Relaxed surfaces of Fe2SiS4 (P-42m)

Miller indices refer to the conventional cell with roughly a = 5.2 Å, c = 5.0 Å. A slab's termination, or an adsorbate's site, needn't be the most stable one. Unless it was free, the lattice is the bulk crystal's, which may come from another functional.

A (100) slab (16 Fe, 32 S and 8 Si atoms), relaxed in r2SCAN:
56
Lattice="9.9786 0 0 0 10.6007 0 0 0 24.7407" pbc="T T F"
S 6.277 1.399 8.356
S 3.702 3.901 8.356
S 1.288 6.7 8.356
S 8.691 9.201 8.356
S 1.431 1.341 8.458
S 8.548 3.959 8.458
S 6.421 6.641 8.458
S 3.558 9.26 8.458
Fe 0 2.65 9.553
Fe 4.989 7.95 9.554
Fe 5.008 0.066 9.658
Si 7.275 2.644 9.666
Si 2.703 2.656 9.666
Fe 4.971 5.234 9.658
Fe 0.018 5.366 9.657
Si 2.287 7.945 9.666
Si 7.692 7.956 9.666
Fe 9.961 10.535 9.657
S 8.609 1.369 10.955
S 1.37 3.932 10.955
S 3.62 6.669 10.955
S 6.359 9.232 10.955
S 3.71 1.363 11.054
S 6.268 3.937 11.054
S 8.7 6.663 11.054
S 1.279 9.238 11.054
Fe 0 2.65 12.294
Fe 4.989 7.95 12.294
Fe 4.989 2.65 12.446
Fe 0 7.95 12.447
S 1.279 1.363 13.686
S 8.7 3.937 13.686
S 6.268 6.664 13.687
S 3.71 9.237 13.687
S 6.359 1.369 13.786
S 3.62 3.931 13.786
S 1.37 6.669 13.786
S 8.609 9.232 13.786
Fe 9.961 0.065 15.083
Si 7.692 2.644 15.074
Si 2.287 2.656 15.074
Fe 0.018 5.235 15.083
Fe 4.971 5.367 15.083
Si 2.703 7.945 15.074
Si 7.275 7.956 15.074
Fe 5.008 10.534 15.083
Fe 4.989 2.65 15.187
Fe 0 7.95 15.187
S 3.558 1.341 16.282
S 6.421 3.959 16.282
S 8.548 6.641 16.282
S 1.431 9.26 16.282
S 8.691 1.4 16.385
S 1.288 3.901 16.385
S 3.702 6.699 16.385
S 6.277 9.202 16.385

A (100) slab (8 Fe, 16 S and 4 Si atoms), relaxed in r2SCAN with the first 14 atoms held:
28
Lattice="5.3003 0 0 0 9.9786 0 0 0 23.3748" pbc="T T F"
S 1.366 1.338 9.639
S 3.935 3.652 9.639
S 1.366 6.327 9.639
S 3.935 8.641 9.639
Fe 2.65 0 11.005
Fe 2.65 4.989 11.005
S 3.935 1.338 12.37
S 1.366 3.652 12.37
S 3.935 6.327 12.37
S 1.366 8.641 12.37
Fe 0 0 13.655
Si 2.65 2.495 13.655
Fe 0 4.989 13.655
Si 2.65 7.484 13.655
S 3.914 1.313 7.076
S 1.387 3.676 7.076
S 3.914 6.303 7.076
S 1.387 8.665 7.076
Fe 0 0 8.295
Si 2.65 2.495 8.286
Fe 0 4.989 8.295
Si 2.65 7.484 8.286
Fe 2.65 0 13.761
Fe 2.65 4.989 13.761
S 1.34 1.382 14.956
S 3.96 3.608 14.956
S 1.34 6.371 14.956
S 3.96 8.597 14.956

A (311) slab (28 Fe, 56 S and 14 Si atoms), relaxed in r2SCAN with the first 44 atoms held:
98
Lattice="12.4804 0 0 3.4764 14.1373 0 0 0 25.6636" pbc="T T F"
S 0.021 0.075 10.649
S 1.07 3.632 10.567
S 1.759 7.143 10.649
S 2.808 10.7 10.567
S 7.31 3.693 10.665
S 8.069 7.065 10.698
S 9.048 10.761 10.665
S 9.807 14.134 10.698
Fe 1.126 1.71 11.837
Fe 7.366 1.71 11.837
Si 8.235 5.245 11.837
Fe 2.864 8.779 11.837
Fe 9.104 8.779 11.837
Si 9.973 12.313 11.837
S 9.561 1.091 12.156
S 10.251 4.603 12.238
S 11.299 8.159 12.156
S 11.989 11.671 12.238
S 3.321 1.152 12.254
S 4.08 4.524 12.287
S 5.059 8.22 12.254
S 5.818 11.593 12.287
Si 4.246 2.704 13.425
Fe 5.115 6.238 13.425
Fe 11.355 6.238 13.425
Si 5.984 9.773 13.425
Fe 6.853 13.307 13.425
Fe 13.093 13.307 13.425
S 7.31 5.619 13.745
S 9.048 12.687 13.745
S 6.261 2.062 13.827
S 13.55 5.68 13.843
S 8 9.13 13.827
S 15.288 12.748 13.843
S 12.571 1.984 13.876
S 14.309 9.052 13.876
Si 0.256 0.163 15.014
Fe 1.126 3.698 15.014
Fe 7.366 3.698 15.014
Si 1.995 7.232 15.014
Fe 2.864 10.766 15.014
Fe 9.104 10.766 15.014
S 3.321 3.078 15.334
S 5.059 10.147 15.334
S 1.287 1.759 7.542
S 2.022 5.119 7.491
S 3.025 8.828 7.542
S 3.76 12.188 7.491
Si 2.269 3.386 8.639
Si 4.008 10.454 8.639
Fe 3 6.773 8.67
Fe 4.738 13.842 8.67
S 10.281 2.6 9.032
S 11.337 6.285 8.978
S 12.02 9.669 9.032
S 13.075 13.353 8.978
S 4.193 2.683 9.058
S 5.931 9.751 9.058
Fe 12.456 2.01 9.35
Fe 14.194 9.079 9.35
S 4.958 6.25 9.366
S 6.696 13.319 9.366
Si 10.48 0.783 10.147
Si 12.219 7.852 10.147
Fe 5.131 4.312 10.247
Fe 11.369 4.291 10.172
Fe 6.869 11.38 10.247
Fe 13.108 11.36 10.172
Fe 10.233 6.518 10.931
Fe 11.971 13.587 10.931
S 9.61 3.243 15.357
S 3.993 6.474 15.427
S 10.393 6.581 15.447
S 11.348 10.312 15.357
S 5.731 13.543 15.427
S 12.132 13.65 15.447
Fe 3.703 1.005 16.059
Fe 5.441 8.074 16.059
Fe 9.835 1.228 16.513
Fe 11.573 8.296 16.513
Si 10.667 4.729 16.635
Si 12.405 11.798 16.635
S 11.914 0.498 16.918
S 13.652 7.567 16.918
Si 7.081 2.368 17.043
S 12.605 4.083 16.989
S 6.28 4.349 17.045
Si 8.819 9.437 17.043
S 14.343 11.151 16.989
S 8.018 11.417 17.045
S 5.462 0.968 17.477
Fe 7.962 5.856 17.465
S 7.2 8.036 17.477
Fe 9.7 12.925 17.465
S 8.598 1.733 18.334
S 10.336 8.802 18.334
S 9.756 5.089 18.486
S 11.494 12.158 18.486

A (210) slab (20 Fe, 40 S and 10 Si atoms), relaxed in r2SCAN:
70
Lattice="9.9786 0 0 0 11.8519 0 0 0 27.1407" pbc="T T F"
S 6.12 9.109 7.107
S 5.962 0.819 8.036
S 3.671 6.542 8.228
Si 6.645 10.765 8.255
S 8.755 6.463 8.384
S 8.754 10.497 8.683
Fe 4.968 8.279 8.867
S 6.333 4.135 9.345
S 1.438 4.142 9.372
Fe 8.978 8.423 9.613
S 3.926 9.935 9.797
Si 2.754 5.734 9.9
Si 7.471 5.748 9.926
Fe 0.436 6.138 10.007
Fe 5.141 11.691 9.95
Fe 9.568 11.701 10.436
S 6.528 7.631 10.541
S 3.726 1.706 10.589
S 1.018 8.214 10.568
S 8.63 1.868 10.705
Fe 5.103 3.508 11.148
Fe 0.145 3.552 11.196
S 8.785 5.349 11.669
S 3.826 5.373 11.712
S 1.369 11.296 11.779
S 6.464 11.354 11.846
Si 2.558 1.18 12.292
Fe 0.031 7.249 12.338
Fe 5.142 7.149 12.368
Si 7.514 1.28 12.458
S 1.453 2.902 12.953
S 6.335 2.959 13.046
S 3.715 8.828 13.006
S 8.645 8.936 13.133
Fe 5.046 10.646 13.542
Fe 0.056 10.699 13.606
S 3.656 0.558 14.015
S 8.704 0.665 14.143
S 1.346 6.535 14.102
S 6.442 6.591 14.195
Si 2.525 8.214 14.691
Fe 5.02 2.245 14.811
Fe 0.153 2.343 14.781
Si 7.547 8.314 14.856
S 1.474 9.991 15.302
S 8.816 4.12 15.437
S 6.358 10.049 15.369
S 3.795 4.145 15.48
Fe 5.134 5.942 15.952
Fe 0.114 5.985 16
S 3.641 7.625 16.444
S 6.006 1.279 16.58
S 1.54 1.862 16.608
S 8.715 7.787 16.56
Fe 4.579 9.644 16.713
Fe 5.425 3.355 17.141
Si 2.482 3.746 17.223
Si 7.743 3.759 17.249
Fe 0.151 9.654 17.198
S 8.915 11.41 17.351
Fe 3.985 1.071 17.532
S 1.343 5.359 17.804
S 6.428 5.351 17.776
Fe 9.958 1.214 18.281
S 3.764 10.85 18.465
S 3.766 3.031 18.765
S 8.66 2.95 18.92
Si 1.655 10.58 18.894
S 0.972 8.674 19.112
S 1.13 0.384 20.042

A (211) slab (20 Fe, 40 S and 10 Si atoms), relaxed in r2SCAN with the first 28 atoms held:
70
Lattice="11.299 0 0 -2.4864 11.5882 0 0 0 23.797" pbc="T T F"
S 5.785 4.29 10.193
S -1.107 10.084 10.193
S 3.742 1.353 10.304
Fe 7.569 2.836 10.282
Si 9.773 5.733 10.282
S 8.148 7.147 10.304
Fe 0.677 8.63 10.282
Si 2.88 11.527 10.282
Fe 1.92 0.412 11.352
S 0.098 1.821 11.363
S 2.461 4.826 11.407
Fe 6.326 6.206 11.352
S 4.504 7.615 11.363
S 6.867 10.621 11.407
S -1.107 5.236 12.334
S 3.299 11.03 12.334
Si 9.773 0.885 12.423
S 8.148 2.299 12.445
Fe 0.677 3.782 12.423
Si 2.88 6.679 12.423
S 1.256 8.093 12.445
Fe 5.083 9.576 12.423
Fe 6.326 1.357 13.493
S 4.504 2.766 13.504
S 6.867 5.772 13.548
Fe -0.566 7.151 13.493
S 8.91 8.56 13.504
S -0.026 11.566 13.548
S 4.762 2.982 7.058
S 6.748 5.782 7.076
S 9.168 8.776 7.058
S -0.144 11.576 7.076
S 10.44 0.425 8.146
Fe 3.043 1.971 8.106
Si 5.068 4.787 8.072
S 3.548 6.219 8.146
Fe 7.449 7.765 8.106
Si -1.824 10.581 8.072
S 1.392 3.288 8.461
S 5.798 9.082 8.461
Fe 7.548 5.259 9.107
Fe 0.655 11.053 9.107
S 6.957 0.893 9.189
S 9.35 3.9 9.239
Fe 1.861 5.233 9.214
S 0.064 6.687 9.189
S 2.457 9.694 9.239
Fe 6.268 11.027 9.214
S 10.248 0.331 14.45
S 3.355 6.125 14.45
Si 2.879 1.821 14.595
S 1.269 3.319 14.588
Si 7.285 7.615 14.595
S 5.675 9.113 14.588
Fe 5.276 4.621 14.74
Fe -1.616 10.415 14.74
Fe 10.533 2.47 15.106
Fe 3.64 8.264 15.106
S 6.96 1.136 15.739
S 0.068 6.93 15.739
Si 6.902 3.307 15.918
Si 0.009 9.101 15.918
Fe 4.912 0.247 16.129
Fe 9.319 6.041 16.129
S 9.01 3.762 16.242
S 2.117 9.556 16.242
S 3.153 1.474 16.636
S 7.559 7.268 16.636
S 5.457 4.245 17.004
S -1.436 10.039 17.004
